Relaxed structures from a DFT study of gaseous Ge(NMe2)2; name: bis(dimethylamido)germanium

They can include metastable forms and fragments. An ion may have rearranged or come apart. Learned potentials proposed many of the starting structures.

The neutral form of Ge(NMe2)2 (4 C, 1 Ge, 12 H and 2 N atoms, singlet), relaxed in ωB97X-D3(BJ):
19
pbc="F F F"
Ge -1.013 0.943 0.606
C 1.562 0.621 -0.844
N 0.297 1.294 -0.638
C 0.164 2.507 -1.424
H 2.397 1.344 -0.77
H 1.722 -0.149 -0.078
H 1.632 0.141 -1.841
H -0.766 3.034 -1.157
H 0.126 2.292 -2.509
H 1.011 3.199 -1.25
C -1.34 -1.401 2.138
N -0.771 -0.853 0.921
C -0.234 -1.869 0.039
H -0.567 -1.866 2.78
H -2.102 -2.173 1.92
H -1.822 -0.603 2.726
H -0.968 -2.687 -0.093
H -0.024 -1.45 -0.954
H 0.697 -2.325 0.43

The cation of Ge(NMe2)2 (4 C, 1 Ge, 12 H and 2 N atoms, charge +1, doublet), relaxed in ωB97X-D3(BJ):
19
pbc="F F F"
Ge -0.387 0.959 1.259
C 1.952 0.905 -0.678
N 0.557 1.235 -0.523
C -0.034 2.068 -1.539
H 2.562 1.818 -0.547
H 2.259 0.155 0.064
H 2.141 0.529 -1.698
H -1.069 2.331 -1.279
H -0.025 1.523 -2.501
H 0.562 2.988 -1.679
C -1.385 -1.458 2.141
N -0.718 -0.778 1.022
C -0.478 -1.662 -0.114
H -0.76 -2.286 2.51
H -2.358 -1.862 1.821
H -1.557 -0.757 2.974
H -1.429 -2.092 -0.468
H -0.014 -1.121 -0.948
H 0.183 -2.493 0.183

The anion of Ge(NMe2)2 (4 C, 1 Ge, 12 H and 2 N atoms, charge -1, doublet), relaxed in ωB97X-D3(BJ):
19
pbc="F F F"
Ge -1.066 1.018 0.3
C 0.001 1.698 -2.266
N 0.208 0.815 -1.15
C 1.607 0.703 -0.817
H 0.489 1.314 -3.19
H -1.078 1.798 -2.475
H 0.405 2.728 -2.102
H 1.73 0.063 0.07
H 2.08 1.689 -0.585
H 2.191 0.257 -1.654
C -0.991 -0.757 2.543
N -0.457 -0.579 1.22
C -0.432 -1.821 0.488
H -0.358 -1.438 3.154
H -2.022 -1.19 2.554
H -1.037 0.214 3.066
H -1.439 -2.299 0.406
H -0.067 -1.645 -0.535
H 0.237 -2.567 0.974
